Relaxed structures: F-43m AlP(110) on Pnma SnS(100)

5 cells of AlP(110) on 6 of SnS(100), with [1-1-1] along [021]; the film is strained by +4.4% and −4.5% in the plane and +0.4% along its normal. The learned potential PET-MAD placed the film on the substrate, for up to three pairs of terminations. DFT then relaxed up to 6 Å on each side of the interface, with the rest of the substrate held and the rest of the film rigid, and the same atoms of each slab alone.

The interface (50 Al, 50 P, 48 S and 48 Sn atoms), relaxed in r2SCAN+rVV10:
196
Lattice="7.9245 4.4259 0 -7.9245 8.8518 0 0 0 53.76" pbc="T T F"
Sn -0.995 3.968 6.761
Sn 2.967 3.968 6.761
Sn 6.929 3.968 6.761
Sn -4.958 8.394 6.761
Sn -0.995 8.394 6.761
Sn 2.967 8.394 6.761
S 0.986 2.235 7.125
S -2.977 6.661 7.125
S 0.986 6.661 7.125
S 4.948 6.661 7.125
S -2.977 11.087 7.125
S 0.986 11.087 7.125
S -0.997 4.435 9.325
S 2.965 4.435 9.325
S 6.927 4.435 9.325
S -4.96 8.861 9.325
S -0.998 8.861 9.325
S 2.965 8.861 9.325
Sn 0.98 1.739 9.674
Sn -2.982 6.165 9.674
Sn 0.98 6.165 9.674
Sn 4.943 6.165 9.674
Sn -2.982 10.591 9.674
Sn 0.98 10.591 9.674
Sn -0.991 2.769 12.372
Sn 2.972 2.769 12.372
Sn -4.953 7.195 12.372
Sn -0.991 7.195 12.372
Sn 2.972 7.195 12.372
Sn -0.991 11.621 12.372
S -2.972 4.495 12.718
S 0.991 4.495 12.718
S 4.953 4.495 12.718
S -6.934 8.921 12.718
S -2.972 8.921 12.718
S 0.991 8.921 12.718
S -0.991 2.282 14.962
S 2.972 2.282 14.962
S -4.953 6.708 14.962
S -0.991 6.708 14.962
S 2.972 6.708 14.962
S -0.991 11.134 14.962
Sn 0.991 0.557 15.308
Sn -2.972 4.982 15.308
Sn 0.991 4.982 15.308
Sn 4.953 4.982 15.308
Sn -2.972 9.408 15.308
Sn 0.991 9.408 15.308
Sn -0.991 3.869 17.953
Sn 2.972 3.869 17.953
Sn -4.953 8.295 17.953
Sn -0.991 8.295 17.953
Sn 2.972 8.295 17.953
Sn -0.991 12.721 17.953
S 0.991 2.144 18.3
S -2.972 6.569 18.3
S 0.991 6.569 18.3
S 4.953 6.569 18.3
S -2.972 10.995 18.3
S 0.991 10.995 18.3
S -0.991 4.356 20.544
S 2.972 4.356 20.544
S 6.934 4.356 20.544
S -4.953 8.782 20.544
S -0.991 8.782 20.544
S 2.972 8.782 20.544
Sn 0.991 1.656 20.89
Sn -2.972 6.082 20.89
Sn 0.991 6.082 20.89
Sn 4.953 6.082 20.89
Sn -2.972 10.508 20.89
Sn 0.991 10.508 20.89
Sn -0.991 11.908 23.146
Sn -0.998 3 23.199
Sn -1.091 7.311 23.517
Sn 2.984 2.816 23.564
Sn 2.877 7.249 23.575
Sn -4.944 7.328 23.638
S -2.994 4.488 23.685
S 4.988 4.556 23.718
S 0.919 9.009 23.659
S -2.946 9.11 24.029
S 0.964 4.549 24.077
S -6.984 8.931 24.06
S 2.922 2.448 26.083
S -4.851 6.543 26.12
S -1.098 6.788 26.068
S 2.592 7.257 26.234
Sn 0.967 9.371 26.294
Sn -2.872 4.836 26.441
Sn 0.916 5.313 26.614
Sn 4.845 4.951 26.694
Sn -3.149 9.55 26.699
Sn -6.658 9.359 26.907
S -0.805 2.041 27.085
S -1.687 11.615 27.395
P -0.141 7.943 29.236
P -1.825 4.461 29.317
P -4.88 10.505 29.302
P 1.478 11.419 29.276
Al -1.375 2.122 29.35
Al 5.098 2.887 29.42
P 4.623 5.204 29.409
Al 0.109 5.648 29.669
Al -4.637 8.268 29.856
Al 1.656 9.196 29.907
P -0.09 1.255 31.209
Al 0.364 12.146 31.25
Al 1.954 2.369 31.271
P 1.501 4.748 31.32
Al 3.514 5.91 31.324
Al -1.167 8.594 31.285
P -1.64 10.947 31.31
Al -2.779 5.054 31.353
P -3.173 7.415 31.415
P 3.142 8.286 31.411
Al -1.193 1.933 33.227
P 1.505 11.441 33.246
P -1.637 4.311 33.288
P 4.694 5.209 33.264
Al 0.371 5.491 33.281
P -0.058 7.871 33.268
Al -4.393 8.176 33.31
Al 1.947 9.061 33.315
P -4.83 10.543 33.254
Al -2.791 11.685 33.257
P -0.056 1.231 35.212
Al 1.961 2.395 35.211
P 1.528 4.772 35.212
Al -2.793 5.051 35.211
Al 3.546 5.936 35.211
P -3.226 7.427 35.212
P 3.113 8.313 35.212
Al -1.208 8.591 35.211
P -1.641 10.968 35.212
Al 0.376 12.132 35.211
Al -1.208 1.952 37.151
P -1.641 4.329 37.151
P 4.698 5.214 37.151
Al 0.376 5.493 37.151
P -0.056 7.87 37.151
Al -4.378 8.149 37.151
Al 1.961 9.034 37.151
P -4.811 10.525 37.151
P 1.528 11.411 37.151
Al -2.793 11.689 37.151
P -0.056 1.231 39.09
Al 1.961 2.395 39.09
P 1.528 4.772 39.09
Al -2.793 5.051 39.09
Al 3.546 5.936 39.09
P -3.226 7.427 39.09
P 3.113 8.313 39.09
Al -1.208 8.591 39.09
P -1.641 10.968 39.09
Al 0.376 12.132 39.09
Al -1.208 1.952 41.03
P -1.641 4.329 41.03
P 4.698 5.214 41.03
Al 0.376 5.493 41.03
P -0.056 7.87 41.03
Al -4.378 8.149 41.03
Al 1.961 9.034 41.03
P -4.811 10.525 41.03
P 1.528 11.411 41.03
Al -2.793 11.689 41.03
Al 1.95 2.406 42.943
Al -2.805 5.062 42.943
Al 3.535 5.947 42.943
Al -1.22 8.602 42.943
Al 0.365 12.143 42.943
P -0.073 1.243 42.982
P 1.512 4.784 42.982
P -3.243 7.44 42.982
P 3.097 8.325 42.982
P -1.658 10.98 42.982
P -1.643 4.322 44.885
P 4.696 5.207 44.885
P -0.058 7.863 44.885
P -4.813 10.518 44.885
P 1.527 11.404 44.885
Al -1.214 1.939 44.979
Al 0.371 5.48 44.979
Al -4.384 8.135 44.979
Al 1.956 9.02 44.979
Al -2.799 11.676 44.979
Al 1.605 2.596 46.403
Al -3.149 5.252 46.403
Al 3.19 6.137 46.403
Al -1.564 8.792 46.403
Al 0.02 12.333 46.403
P -0.181 1.295 47.011
P 1.404 4.836 47.011
P -3.351 7.492 47.011
P 2.989 8.377 47.011
P -1.766 11.032 47.011

The strained slab of F-43m AlP(110) alone (50 Al and 50 P atoms), relaxed in r2SCAN+rVV10:
100
Lattice="7.9245 4.4259 0 -7.9245 8.8518 0 0 0 32" pbc="T T F"
P 2.991 1.724 7.097
P -1.763 4.379 7.097
P 4.576 5.265 7.097
P -0.177 7.92 7.096
P 1.407 11.462 7.097
Al -1.549 2.135 7.699
Al 4.791 3.02 7.699
Al 0.036 5.676 7.698
Al -4.718 8.331 7.698
Al 1.622 9.217 7.698
Al 1.969 2.371 9.132
Al -2.785 5.027 9.132
Al 3.554 5.912 9.132
Al -1.2 8.567 9.131
Al 0.384 12.108 9.132
P -0.052 1.212 9.227
P 1.533 4.752 9.226
P -3.221 7.408 9.227
P 3.119 8.293 9.226
P -1.636 10.949 9.227
P -1.654 4.335 11.133
P 4.685 5.22 11.134
P -0.07 7.876 11.133
P -4.825 10.53 11.133
P 1.515 11.416 11.134
Al -1.211 1.956 11.174
Al 0.375 5.496 11.173
Al -4.381 8.151 11.174
Al 1.959 9.036 11.173
Al -2.796 11.692 11.174
P -0.051 1.222 13.094
Al 1.967 2.386 13.093
P 1.534 4.762 13.094
Al -2.788 5.041 13.093
Al 3.552 5.926 13.093
P -3.221 7.418 13.094
P 3.119 8.303 13.094
Al -1.203 8.582 13.093
P -1.636 10.959 13.094
Al 0.382 12.123 13.093
Al -1.203 1.943 15.033
P -1.636 4.32 15.033
P 4.704 5.205 15.033
Al 0.382 5.484 15.033
P -0.051 7.861 15.033
Al -4.373 8.139 15.033
Al 1.967 9.024 15.033
P -4.806 10.516 15.033
P 1.534 11.401 15.033
Al -2.788 11.68 15.033
P -0.051 1.222 16.973
Al 1.967 2.386 16.972
P 1.534 4.762 16.973
Al -2.788 5.041 16.972
Al 3.552 5.926 16.972
P -3.221 7.418 16.973
P 3.119 8.303 16.973
Al -1.203 8.582 16.972
P -1.636 10.959 16.973
Al 0.382 12.123 16.972
Al -1.203 1.943 18.912
P -1.636 4.32 18.912
P 4.704 5.205 18.912
Al 0.382 5.484 18.912
P -0.051 7.861 18.912
Al -4.373 8.139 18.912
Al 1.967 9.024 18.912
P -4.806 10.516 18.912
P 1.534 11.401 18.912
Al -2.788 11.68 18.912
Al 1.955 2.397 20.825
Al -2.799 5.052 20.825
Al 3.54 5.937 20.825
Al -1.214 8.593 20.825
Al 0.37 12.134 20.825
P -0.068 1.234 20.864
P 1.517 4.775 20.864
P -3.237 7.43 20.864
P 3.102 8.315 20.864
P -1.653 10.971 20.864
P -1.638 4.313 22.767
P 4.702 5.198 22.767
P -0.053 7.853 22.767
P -4.808 10.509 22.767
P 1.532 11.394 22.767
Al -1.208 1.93 22.861
Al 0.376 5.47 22.861
Al -4.378 8.126 22.861
Al 1.961 9.011 22.861
Al -2.793 11.667 22.861
Al 1.611 2.587 24.285
Al -3.144 5.242 24.285
Al 3.196 6.127 24.285
Al -1.559 8.783 24.285
Al 0.026 12.324 24.285
P -0.176 1.286 24.892
P 1.409 4.827 24.892
P -3.345 7.482 24.892
P 2.994 8.367 24.892
P -1.76 11.023 24.892
